SrPbHf2S6 (Imm2)

SrPbHf2S6 was derived from SrPbHf2O6 (Imm2; itself a constructed crystal) by replacing O by S.

Method
Structure relaxed by PBEsol in a DFT program. Also run on that structure: the hybrid HSE06. Relaxed separately: the machine-learned potential MACE-MPA-0.

Computing times, on virtual CPUs of a shared AMD EPYC server
Method | k-points | One run
PBEsol | 7×7×7 | 1.8 min on 1 CPU
r2SCAN | 7×7×7 | 94 s on 1 CPU
HSE06 | 4×4×4 | 2 min on 2 CPUs
DD-r2SCANH | 4×4×4 | 52 s on 4 CPUs
MACE-MPA-0 | n/a | under 1 s on 1 CPU
One run is the wall time to compute the 10-atom cell from scratch, at fixed geometry with those k-points, plus any analysis of its bands, orbitals and charges, which differs between methods. One run of DD-r2SCANH leaves out the run for its permittivity.

A machine-learned potential finds that this structure, once disturbed, distorts and gains at least 6 meV per atom. Spin-orbit coupling is left out of the properties listed below, though the crystal holds Pb. The formation energy's elemental references include the S8 molecule.

Structure
The crystal is orthorhombic (Imm2). Its primitive cell in POSCAR format:
SrPbHf2S6
1.0
3.4816 -3.4386 4.7867
3.4816 3.4386 -4.7867
-3.4816 3.4386 4.7867
S Sr Hf Pb
6 1 2 1
Direct
0.594 0.594 0
0.8883 0.3883 0.5
0.4394 0.9943 0.9387
0.0556 0.5007 0.0613
0.4394 0.5007 0.4451
0.0556 0.9943 0.5549
0.0113 0.0113 0
0.7434 0.4937 0.2497
0.244 0.4937 0.7503
0.4561 0.9561 0.5

Sr has 5 S at 2.91 to 3.02 Å; Hf has 6 S at 2.49 to 2.51 Å; Pb has 5 S at 2.89 to 3.01 Å.

Properties
Method | Band gap (eV) | Formation energy (eV/atom) | Volume per atom (Å³)
PBEsol | 1.19 | −1.480 | 22.92
HSE06 | 1.97 | n/a | n/a
MACE-MPA-0 | n/a | −1.422 | 23.86

In PBEsol the gap is nearly direct; the valence edge is mainly S p; the conduction edge is mainly Hf d.

Stability
At 0 K, PBEsol finds a vibration that is very soft or unstable.